Relaxed point defects in Au2AsP2 (C2/m)

Each is one defect in a periodic cell, named by the atoms that it adds and removes. Nearby atoms may have rearranged, and its site needn't be the most stable one. Unless it was free, the lattice is the bulk crystal's, which may come from another functional.

One As vacancy (As11Au24P24, net moment 1.6 μB), relaxed in r2SCAN:
59
Lattice="8.9088 7.3558 0.1747 8.9088 -7.3558 0.1747 0.4147 -7.3558 -9.1833" pbc="T T T"
Au 4.874 -11.021 -9.09
Au 4.874 -3.69 -9.09
Au 10.811 -11.083 -8.965
Au 7.849 -11.039 -9.029
Au 7.849 -3.672 -9.029
Au 10.811 -3.628 -8.965
As 8.067 -7.356 -8.947
As 14.016 -7.356 -8.82
P 1.785 -5.615 -7.721
P 7.707 -9.218 -7.535
P 7.707 -5.494 -7.535
P 10.694 -1.741 -7.546
P 13.666 -9.228 -7.415
P 13.666 -5.484 -7.415
Au 5.472 -9.073 -6.806
Au 5.472 -5.639 -6.806
Au 11.436 -9.13 -6.685
Au 11.436 -5.582 -6.685
Au 8.494 -1.756 -6.732
Au 17.403 -5.599 -6.557
P 3.223 -5.49 -6.093
P 6.262 -1.869 -5.984
P 9.215 -9.224 -5.928
P 9.215 -5.488 -5.928
P 12.132 -1.865 -5.918
P 15.171 -5.487 -5.809
Au 0.211 -3.686 -4.601
As 5.916 0 -4.572
As 8.884 -7.356 -4.522
Au 3.187 -3.685 -4.529
Au 6.141 -3.682 -4.48
As 11.838 0 -4.492
As 6.38 -7.356 -4.378
Au 9.12 -3.67 -4.427
Au 12.096 -3.671 -4.354
Au 15.05 -3.674 -4.305
As 9.347 0 -4.328
As 12.332 -7.356 -4.244
P 6.044 -5.491 -2.965
P 3.088 -1.863 -3.003
P 9.021 -1.868 -2.91
P 9.021 1.868 -2.91
P 11.997 -5.493 -2.828
P 14.953 -1.864 -2.79
Au 0.857 -1.721 -2.279
Au 6.797 -1.758 -2.156
Au 6.797 1.758 -2.156
Au 9.765 -5.635 -2.105
Au 12.729 -1.756 -2.038
Au 12.729 1.756 -2.038
P 7.551 -5.503 -1.351
P 4.581 -1.818 -1.375
P 4.581 1.818 -1.375
P 10.505 -1.887 -1.284
P 10.505 1.887 -1.284
P 16.46 -1.853 -1.176
As 3.937 0 -0.023
As 10.161 0 0.109
As 16.112 0 0.242

One interstitial H atom (As10Au20HP20, charge +1), loosely relaxed in r2SCAN:
51
Lattice="4.6617 -7.3558 -4.5043 4.6617 7.3558 -4.5043 10.1862 0 4.7954" pbc="T T T"
Au 8.524 -1.683 -6.739
Au 8.513 1.74 -6.717
P 6.312 -1.829 -5.996
P 6.288 1.904 -5.974
P 12.203 -1.871 -5.86
P 12.229 1.876 -5.837
Au 6.351 -3.652 -4.465
H 4.668 -3.57 -4.494
As 5.924 0.02 -4.548
Au 6.167 3.704 -4.477
Au 9.16 -3.652 -4.406
Au 12.088 -3.67 -4.353
As 11.868 0 -4.425
Au 9.134 3.704 -4.424
As 9.37 0.028 -4.305
As 17.769 0.036 -4.328
As 15.274 0.023 -4.179
P 6.071 5.501 -2.967
P 6.093 -5.463 -2.94
P 9.017 -1.85 -2.896
P 9.03 1.924 -2.897
P 14.956 -1.868 -2.754
P 14.966 1.907 -2.76
Au 6.788 -1.698 -2.171
Au 6.801 1.791 -2.173
Au 9.773 -5.641 -2.096
Au 9.76 5.61 -2.099
Au 12.732 -1.698 -2.023
Au 12.739 1.793 -2.021
P 4.565 -1.869 -1.435
P 4.574 1.905 -1.432
P 13.445 -5.462 -1.253
P 10.504 -1.857 -1.299
P 10.51 1.918 -1.295
P 13.451 5.496 -1.227
As 4.254 0.024 -0.011
As 1.76 0.034 0.132
As 10.157 0.022 0.11
Au 7.441 -3.673 0.158
Au 10.366 -3.651 0.217
As 7.659 -0.003 0.232
Au 10.396 3.704 0.231
Au 13.172 -3.646 0.267
Au 13.366 3.706 0.285
As 13.599 0.022 0.354
P 7.313 1.882 1.641
P 7.319 -1.871 1.666
P 13.21 -1.823 1.805
P 13.251 1.909 1.782
Au 10.997 -1.682 2.548
Au 11.025 1.747 2.521

One interstitial H atom (As10Au20HP20, charge -1), loosely relaxed in r2SCAN:
51
Lattice="4.6617 -7.3558 -4.5043 4.6617 7.3558 -4.5043 10.1862 0 4.7954" pbc="T T T"
Au 8.439 -1.717 -6.658
Au 8.529 1.749 -6.679
P 6.285 1.912 -6.012
P 6.207 -1.827 -5.937
P 12.179 -1.863 -5.831
P 12.199 1.897 -5.817
As 5.717 0.119 -4.646
Au 6.135 -3.654 -4.444
Au 9.116 -3.725 -4.423
As 11.864 0.021 -4.41
As 17.783 0.035 -4.366
Au 6.134 3.656 -4.418
Au 12.078 -3.675 -4.35
As 9.349 -0.015 -4.293
Au 9.144 3.609 -4.252
As 15.281 0.033 -4.208
Au 12.11 3.644 -4.241
P 6.071 -5.479 -2.955
P 9.004 -1.915 -2.918
P 6.004 5.463 -2.908
P 3.049 -2.183 -2.759
P 14.955 -1.865 -2.791
P 8.966 1.799 -2.839
P 15.006 1.963 -2.85
Au 6.74 1.656 -2.153
Au 9.759 -5.607 -2.079
Au 6.819 -1.849 -2.08
Au 12.8 1.838 -2.057
Au 9.732 5.645 -2.081
Au 12.741 -1.728 -2.045
P 4.523 1.821 -1.435
P 13.472 -5.456 -1.276
P 4.616 -2.004 -1.262
P 10.51 -1.852 -1.33
P 10.529 1.887 -1.309
P 13.428 5.522 -1.238
As 4.205 -0.048 0.024
As 13.427 0.414 -0.034
As 1.694 -0.036 0.147
As 10.234 0.006 0.132
Au 10.425 -3.615 0.167
As 7.696 0.006 0.248
Au 10.387 3.694 0.194
Au 13.368 -3.737 0.298
Au 13.353 3.822 0.338
H 13.541 -0.959 1.412
P 7.311 1.887 1.648
P 7.285 -1.847 1.663
P 13.227 1.968 1.748
Au 11.018 1.787 2.483
Au 11.011 -1.858 2.629

One interstitial H atom (As10Au20HP20, atomic moments summing to 0.6 μB), loosely relaxed in r2SCAN:
51
Lattice="4.6617 -7.3558 -4.5043 4.6617 7.3558 -4.5043 10.1862 0 4.7954" pbc="T T T"
Au 8.456 -1.694 -6.655
Au 8.531 1.759 -6.68
P 6.218 -1.831 -5.951
P 6.3 1.92 -5.99
P 12.185 -1.868 -5.843
P 12.209 1.875 -5.83
As 5.755 0.103 -4.643
Au 6.125 -3.642 -4.453
Au 9.106 -3.729 -4.426
Au 12.073 -3.671 -4.352
As 11.85 -0.01 -4.421
As 17.779 0.032 -4.354
Au 6.142 3.669 -4.408
As 9.342 -0.03 -4.29
Au 9.142 3.62 -4.268
Au 12.104 3.64 -4.273
As 15.279 0.033 -4.195
P 6.073 -5.458 -2.947
P 9.005 -1.928 -2.904
P 6.012 5.477 -2.913
P 3.032 -2.19 -2.772
P 14.947 -1.857 -2.78
P 8.992 1.811 -2.839
P 15.011 1.966 -2.818
Au 9.761 -5.62 -2.092
Au 6.804 -1.833 -2.093
Au 6.767 1.66 -2.141
Au 9.743 5.647 -2.082
Au 12.731 -1.73 -2.04
Au 12.79 1.861 -2.042
P 4.539 1.83 -1.449
P 13.47 -5.471 -1.278
P 4.597 -1.988 -1.284
P 10.507 -1.861 -1.321
P 10.518 1.895 -1.286
P 13.422 5.518 -1.232
As 4.201 -0.025 0.008
As 13.471 0.405 -0.032
As 10.217 0.002 0.136
Au 10.423 -3.626 0.18
As 1.701 -0.014 0.153
As 7.692 0.008 0.247
Au 10.38 3.704 0.213
Au 13.357 -3.763 0.302
Au 13.348 3.813 0.349
H 13.489 -0.967 1.336
P 7.312 1.889 1.646
P 7.295 -1.866 1.666
P 13.229 1.962 1.759
Au 11.021 1.762 2.496
Au 11.003 -1.854 2.638
